Relaxed structures from a DFT study of cyclo[C(CH2CH3)CH2CH2CH2CH] adsorbed on Al-terminated RuAl(100)

They can include metastable forms and reference structures, such as a clean host or a free molecule. Learned potentials proposed many of the starting structures, and made any amorphous part.

A slab (Al48C7H12Ru36), relaxed in rev-vdW-DF2 with the first 48 atoms held:
103
Lattice="10.7907 0 0 -4.1503 9.9606 0 0 0 27.5" pbc="T T F"
Al 0 0 6
Al 4.15 0.83 6
Al 8.3 1.66 6
Al 1.66 2.49 6
Al 5.81 3.32 6
Al -0.83 4.15 6
Al 3.32 4.98 6
Al 7.471 5.81 6
Al 0.83 6.64 6
Al 4.98 7.471 6
Al -1.66 8.3 6
Al 2.49 9.131 6
Ru 2.075 0.415 7.496
Ru 6.225 1.245 7.496
Ru -0.415 2.075 7.496
Ru 3.735 2.905 7.496
Ru 7.886 3.735 7.496
Ru 1.245 4.565 7.496
Ru 5.395 5.395 7.496
Ru -1.245 6.225 7.496
Ru 2.905 7.056 7.496
Ru 7.055 7.886 7.496
Ru 0.415 8.716 7.496
Ru 4.565 9.546 7.496
Al 0 0 8.993
Al 4.15 0.83 8.993
Al 8.3 1.66 8.993
Al 1.66 2.49 8.993
Al 5.81 3.32 8.993
Al -0.83 4.15 8.993
Al 3.32 4.98 8.993
Al 7.471 5.81 8.993
Al 0.83 6.64 8.993
Al 4.98 7.471 8.993
Al -1.66 8.3 8.993
Al 2.49 9.131 8.993
Ru 2.075 0.415 10.489
Ru 6.225 1.245 10.489
Ru -0.415 2.075 10.489
Ru 3.735 2.905 10.489
Ru 7.886 3.735 10.489
Ru 1.245 4.565 10.489
Ru 5.395 5.395 10.489
Ru -1.245 6.225 10.489
Ru 2.905 7.056 10.489
Ru 7.055 7.886 10.489
Ru 0.415 8.716 10.489
Ru 4.565 9.546 10.489
Al 4.157 0.831 11.972
Al 8.294 1.659 11.974
Al 1.664 2.496 11.988
Al 5.798 3.317 11.977
Al -0.832 4.155 11.972
Al 3.317 4.975 11.974
Al 7.468 5.822 11.975
Al 0.831 6.629 11.974
Al 4.984 7.477 11.975
Al -1.658 8.296 11.972
Al 2.503 9.135 11.976
Al 6.637 9.954 11.988
Ru 2.064 0.424 13.489
Ru 6.226 1.246 13.537
Ru -0.405 2.068 13.483
Ru 3.706 2.895 13.546
Ru 7.872 3.744 13.529
Ru 1.247 4.538 13.542
Ru 5.39 5.399 13.523
Ru -1.245 6.224 13.53
Ru 2.91 7.053 13.522
Ru 7.053 7.914 13.545
Ru 0.43 8.707 13.526
Ru 4.595 9.557 13.548
Al 4.123 0.818 14.785
Al 8.33 1.673 14.796
Al 5.785 3.316 14.794
Al -0.83 4.119 14.787
Al 3.312 4.971 14.802
Al 7.466 5.833 14.793
Al 0.834 6.616 14.793
Al 4.986 7.481 14.803
Al -1.66 8.329 14.779
Al 2.517 9.136 14.795
Al 0.036 0.051 15.046
Al 1.613 2.443 15.04
H 9.002 1.434 16.948
C 0.288 0.675 16.972
C 1.228 1.948 17.001
H -0.161 3.676 16.998
H 3.093 0.862 17.172
H -3.39 9.81 17.54
H 3.218 2.566 17.622
C 9.784 1.085 17.686
C 2.564 1.677 17.72
C 0.396 3.027 17.727
H 9.302 0.255 18.228
H 1.018 3.731 18.305
C -0.654 2.288 18.569
H 9.265 2.913 18.825
C 2.51 1.278 19.2
H 1.879 0.391 19.361
H -0.207 1.935 19.511
H 3.518 1.046 19.577
H 2.107 2.095 19.817

A slab (Al48C7H12Ru36), relaxed in rev-vdW-DF2 with the first 48 atoms held:
103
Lattice="10.7907 0 0 -4.1503 9.9606 0 0 0 27.5" pbc="T T F"
Al 0 0 6
Al 4.15 0.83 6
Al 8.3 1.66 6
Al 1.66 2.49 6
Al 5.81 3.32 6
Al -0.83 4.15 6
Al 3.32 4.98 6
Al 7.471 5.81 6
Al 0.83 6.64 6
Al 4.98 7.471 6
Al -1.66 8.3 6
Al 2.49 9.131 6
Ru 2.075 0.415 7.496
Ru 6.225 1.245 7.496
Ru -0.415 2.075 7.496
Ru 3.735 2.905 7.496
Ru 7.886 3.735 7.496
Ru 1.245 4.565 7.496
Ru 5.395 5.395 7.496
Ru -1.245 6.225 7.496
Ru 2.905 7.056 7.496
Ru 7.055 7.886 7.496
Ru 0.415 8.716 7.496
Ru 4.565 9.546 7.496
Al 0 0 8.993
Al 4.15 0.83 8.993
Al 8.3 1.66 8.993
Al 1.66 2.49 8.993
Al 5.81 3.32 8.993
Al -0.83 4.15 8.993
Al 3.32 4.98 8.993
Al 7.471 5.81 8.993
Al 0.83 6.64 8.993
Al 4.98 7.471 8.993
Al -1.66 8.3 8.993
Al 2.49 9.131 8.993
Ru 2.075 0.415 10.489
Ru 6.225 1.245 10.489
Ru -0.415 2.075 10.489
Ru 3.735 2.905 10.489
Ru 7.886 3.735 10.489
Ru 1.245 4.565 10.489
Ru 5.395 5.395 10.489
Ru -1.245 6.225 10.489
Ru 2.905 7.056 10.489
Ru 7.055 7.886 10.489
Ru 0.415 8.716 10.489
Ru 4.565 9.546 10.489
Al 4.149 0.843 11.975
Al 8.301 1.647 11.975
Al 1.665 2.496 11.974
Al 5.813 3.316 11.972
Al -0.818 4.154 11.974
Al 3.316 4.974 11.988
Al 7.473 5.81 11.973
Al 0.825 6.64 11.972
Al 4.985 7.475 11.989
Al -1.671 8.298 11.975
Al 2.489 9.135 11.974
Al 6.637 9.955 11.974
Ru 2.07 0.419 13.524
Ru 6.226 1.245 13.533
Ru -0.412 2.072 13.52
Ru 3.735 2.938 13.544
Ru 7.901 3.725 13.525
Ru 1.273 4.576 13.546
Ru 5.379 5.401 13.495
Ru -1.244 6.226 13.531
Ru 2.917 7.045 13.486
Ru 7.029 7.877 13.544
Ru 0.403 8.724 13.527
Ru 4.567 9.515 13.545
Al 4.147 0.853 14.789
Al 8.305 1.634 14.794
Al 1.663 2.501 14.796
Al 5.812 3.349 14.786
Al -0.804 4.156 14.794
Al 7.443 5.799 14.779
Al 0.859 6.654 14.789
Al -1.682 8.297 14.794
Al 2.491 9.098 14.792
Al 6.633 9.952 14.803
Al 4.947 7.422 15.04
Al 3.344 5.035 15.066
C 3.631 5.614 17.025
H 1.562 6.396 16.986
C 4.477 6.957 16.962
H 3.018 8.62 16.992
H 3.271 2.794 17.247
H 5.341 4.319 17.301
H 5.426 6.8 17.515
C 2.326 6.038 17.73
C 3.65 8.015 17.707
C 4.402 4.563 17.848
C 3.664 3.263 18.166
H 4.269 8.759 18.233
H 1.826 5.218 18.268
C 2.688 7.239 18.61
H 4.332 2.534 18.65
H 2.813 3.429 18.843
H 4.756 5.014 18.8
H 1.813 7.825 18.938
H 3.22 6.894 19.514

A slab (Al48C7H12Ru36), relaxed in rev-vdW-DF2 with the first 48 atoms held:
103
Lattice="10.7907 0 0 -4.1503 9.9606 0 0 0 27.5" pbc="T T F"
Al 0 0 6
Al 4.15 0.83 6
Al 8.3 1.66 6
Al 1.66 2.49 6
Al 5.81 3.32 6
Al -0.83 4.15 6
Al 3.32 4.98 6
Al 7.471 5.81 6
Al 0.83 6.64 6
Al 4.98 7.471 6
Al -1.66 8.3 6
Al 2.49 9.131 6
Ru 2.075 0.415 7.496
Ru 6.225 1.245 7.496
Ru -0.415 2.075 7.496
Ru 3.735 2.905 7.496
Ru 7.886 3.735 7.496
Ru 1.245 4.565 7.496
Ru 5.395 5.395 7.496
Ru -1.245 6.225 7.496
Ru 2.905 7.056 7.496
Ru 7.055 7.886 7.496
Ru 0.415 8.716 7.496
Ru 4.565 9.546 7.496
Al 0 0 8.993
Al 4.15 0.83 8.993
Al 8.3 1.66 8.993
Al 1.66 2.49 8.993
Al 5.81 3.32 8.993
Al -0.83 4.15 8.993
Al 3.32 4.98 8.993
Al 7.471 5.81 8.993
Al 0.83 6.64 8.993
Al 4.98 7.471 8.993
Al -1.66 8.3 8.993
Al 2.49 9.131 8.993
Ru 2.075 0.415 10.489
Ru 6.225 1.245 10.489
Ru -0.415 2.075 10.489
Ru 3.735 2.905 10.489
Ru 7.886 3.735 10.489
Ru 1.245 4.565 10.489
Ru 5.395 5.395 10.489
Ru -1.245 6.225 10.489
Ru 2.905 7.056 10.489
Ru 7.055 7.886 10.489
Ru 0.415 8.716 10.489
Ru 4.565 9.546 10.489
Al 10.786 0.007 11.972
Al 4.162 0.822 11.99
Al 8.3 1.66 11.982
Al 1.65 2.499 11.991
Al 5.813 3.313 11.971
Al -0.827 4.149 11.978
Al 3.312 4.977 11.971
Al 7.474 5.809 11.966
Al 0.829 6.64 11.982
Al 4.978 7.473 11.965
Al -1.652 8.299 11.971
Al 2.487 9.134 11.976
Ru 2.088 0.43 13.484
Ru 3.726 2.882 13.494
Ru 7.88 3.738 13.527
Ru 5.397 5.398 13.514
Ru -1.248 6.228 13.529
Ru 2.909 7.051 13.522
Ru 7.054 7.884 13.518
Ru 4.569 9.544 13.528
Ru 6.203 1.242 13.552
Ru -0.393 2.08 13.55
Ru 1.248 4.545 13.553
Ru 0.412 8.736 13.552
Al 0.033 0.006 14.79
Al 8.303 1.661 14.784
Al 5.777 3.316 14.784
Al -0.828 4.146 14.807
Al 3.328 4.947 14.777
Al 7.47 5.812 14.797
Al 0.83 6.643 14.789
Al 4.98 7.471 14.796
Al -1.669 8.333 14.786
Al 2.486 9.129 14.799
Al 1.706 2.456 15.042
Al 4.098 0.849 15.064
H 0.505 0.513 16.983
C 3.513 1.126 17.023
C 2.169 1.974 16.962
H -1.418 9.017 16.977
H 6.335 0.772 17.243
H 4.806 2.836 17.307
H 2.325 2.918 17.522
C 1.11 1.143 17.7
C -1.063 9.78 17.724
C 4.562 1.894 17.851
C 5.864 1.156 18.164
H 0.363 1.759 18.227
H -0.245 9.278 18.263
C 1.883 0.177 18.602
H 6.59 1.822 18.656
H 5.7 0.3 18.835
H 4.112 2.243 18.804
H -2.854 9.261 18.923
H 2.224 0.705 19.509

A slab (Al48C7H12Ru36), relaxed in rev-vdW-DF2 with the first 48 atoms held:
103
Lattice="10.7907 0 0 -4.1503 9.9606 0 0 0 27.5" pbc="T T F"
Al 0 0 6
Al 4.15 0.83 6
Al 8.3 1.66 6
Al 1.66 2.49 6
Al 5.81 3.32 6
Al -0.83 4.15 6
Al 3.32 4.98 6
Al 7.471 5.81 6
Al 0.83 6.64 6
Al 4.98 7.471 6
Al -1.66 8.3 6
Al 2.49 9.131 6
Ru 2.075 0.415 7.496
Ru 6.225 1.245 7.496
Ru -0.415 2.075 7.496
Ru 3.735 2.905 7.496
Ru 7.886 3.735 7.496
Ru 1.245 4.565 7.496
Ru 5.395 5.395 7.496
Ru -1.245 6.225 7.496
Ru 2.905 7.056 7.496
Ru 7.055 7.886 7.496
Ru 0.415 8.716 7.496
Ru 4.565 9.546 7.496
Al 0 0 8.993
Al 4.15 0.83 8.993
Al 8.3 1.66 8.993
Al 1.66 2.49 8.993
Al 5.81 3.32 8.993
Al -0.83 4.15 8.993
Al 3.32 4.98 8.993
Al 7.471 5.81 8.993
Al 0.83 6.64 8.993
Al 4.98 7.471 8.993
Al -1.66 8.3 8.993
Al 2.49 9.131 8.993
Ru 2.075 0.415 10.489
Ru 6.225 1.245 10.489
Ru -0.415 2.075 10.489
Ru 3.735 2.905 10.489
Ru 7.886 3.735 10.489
Ru 1.245 4.565 10.489
Ru 5.395 5.395 10.489
Ru -1.245 6.225 10.489
Ru 2.905 7.056 10.489
Ru 7.055 7.886 10.489
Ru 0.415 8.716 10.489
Ru 4.565 9.546 10.489
Al 4.149 0.828 11.969
Al 8.3 1.66 11.966
Al 1.662 2.486 11.967
Al 5.811 3.32 11.967
Al -0.831 4.154 11.967
Al 3.321 4.981 11.966
Al 7.472 5.813 11.968
Al 0.829 6.642 11.968
Al 4.984 7.471 11.969
Al -1.66 8.3 11.974
Al 2.487 9.13 11.969
Al -4.149 9.959 11.967
Ru 2.077 0.409 13.539
Ru 6.226 1.246 13.53
Ru -0.416 2.077 13.526
Ru 3.738 2.907 13.528
Ru 7.885 3.734 13.527
Ru 1.248 4.564 13.527
Ru 5.394 5.394 13.531
Ru -1.244 6.231 13.539
Ru 2.908 7.055 13.531
Ru 7.06 7.888 13.54
Ru 0.41 8.714 13.538
Ru 4.561 9.547 13.531
Al 10.787 0.003 14.778
Al 4.15 0.832 14.789
Al 8.302 1.662 14.795
Al 1.661 2.487 14.786
Al 5.813 3.32 14.796
Al -0.829 4.151 14.786
Al 3.32 4.98 14.796
Al 7.47 5.81 14.783
Al 0.834 6.639 14.788
Al 4.985 7.473 14.793
Al -1.662 8.299 14.841
Al 2.484 9.13 14.794
H -2.344 5.63 17.334
H -4.028 9.738 17.299
H -0.12 6.403 17.432
H 1.651 0.63 17.606
H -0.433 9.054 17.639
C -1.164 8.278 17.88
H 6.668 7.082 17.964
C -3.179 9.826 18.015
C -2.478 8.51 18.086
C -0.778 6.858 18.197
C -2.14 6.135 18.296
C 7.605 7.249 18.525
H -2.16 5.358 19.073
H -0.214 6.819 19.148
H -0.111 1.299 19.244
C 0.396 0.331 19.36
H 7.32 7.33 19.59
H 6.304 9.573 19.755
H 1.196 0.447 20.106

A slab (Al48C7H12Ru36), relaxed in rev-vdW-DF2 with the first 48 atoms held:
103
Lattice="10.7907 0 0 -4.1503 9.9606 0 0 0 27.5" pbc="T T F"
Al 0 0 6
Al 4.15 0.83 6
Al 8.3 1.66 6
Al 1.66 2.49 6
Al 5.81 3.32 6
Al -0.83 4.15 6
Al 3.32 4.98 6
Al 7.471 5.81 6
Al 0.83 6.64 6
Al 4.98 7.471 6
Al -1.66 8.3 6
Al 2.49 9.131 6
Ru 2.075 0.415 7.496
Ru 6.225 1.245 7.496
Ru -0.415 2.075 7.496
Ru 3.735 2.905 7.496
Ru 7.886 3.735 7.496
Ru 1.245 4.565 7.496
Ru 5.395 5.395 7.496
Ru -1.245 6.225 7.496
Ru 2.905 7.056 7.496
Ru 7.055 7.886 7.496
Ru 0.415 8.716 7.496
Ru 4.565 9.546 7.496
Al 0 0 8.993
Al 4.15 0.83 8.993
Al 8.3 1.66 8.993
Al 1.66 2.49 8.993
Al 5.81 3.32 8.993
Al -0.83 4.15 8.993
Al 3.32 4.98 8.993
Al 7.471 5.81 8.993
Al 0.83 6.64 8.993
Al 4.98 7.471 8.993
Al -1.66 8.3 8.993
Al 2.49 9.131 8.993
Ru 2.075 0.415 10.489
Ru 6.225 1.245 10.489
Ru -0.415 2.075 10.489
Ru 3.735 2.905 10.489
Ru 7.886 3.735 10.489
Ru 1.245 4.565 10.489
Ru 5.395 5.395 10.489
Ru -1.245 6.225 10.489
Ru 2.905 7.056 10.489
Ru 7.055 7.886 10.489
Ru 0.415 8.716 10.489
Ru 4.565 9.546 10.489
Al 4.149 0.837 11.972
Al 8.296 1.656 11.975
Al 1.659 2.505 11.976
Al 5.811 3.307 11.977
Al -0.825 4.155 11.975
Al 3.322 4.973 11.972
Al 7.482 5.813 11.975
Al 0.825 6.634 11.988
Al 4.986 7.471 11.971
Al -1.664 8.3 11.97
Al 2.495 9.137 11.987
Al 6.629 9.958 11.974
Ru 2.062 0.426 13.525
Ru 6.228 1.213 13.549
Ru -0.419 2.078 13.524
Ru 3.735 2.905 13.536
Ru 7.889 3.732 13.523
Ru 5.409 5.388 13.529
Ru -1.218 6.234 13.544
Ru 2.894 7.062 13.484
Ru 7.056 7.886 13.528
Ru 0.429 8.71 13.485
Ru 4.537 9.538 13.543
Ru 1.242 4.596 13.553
Al 4.151 0.798 14.787
Al 8.294 1.649 14.803
Al 1.655 2.515 14.796
Al 5.815 3.297 14.794
Al -0.828 4.159 14.804
Al 3.32 5.013 14.782
Al 7.494 5.816 14.794
Al 4.956 7.461 14.783
Al -1.633 8.313 14.773
Al 6.615 9.955 14.792
Al 2.462 9.061 15.045
Al 0.862 6.69 15.053
C 1.086 7.32 16.98
H 4.316 7.877 16.959
C 2.15 8.479 17.005
H 3.419 5.711 17.088
H 0.088 7.724 17.247
H 4.999 0.238 17.279
C 3.412 7.823 17.624
H 6.651 0.498 17.832
C 1.689 9.704 17.82
H 1.168 5.275 17.862
C 3.081 6.352 17.935
C 1.554 6.296 18.03
H 3.735 8.355 18.536
H 3.6 5.966 18.826
H 1.244 6.591 19.05
H 0.354 8.771 19.281
C 1.221 9.448 19.257
H 5.074 0.428 19.747
H 2.018 8.995 19.868
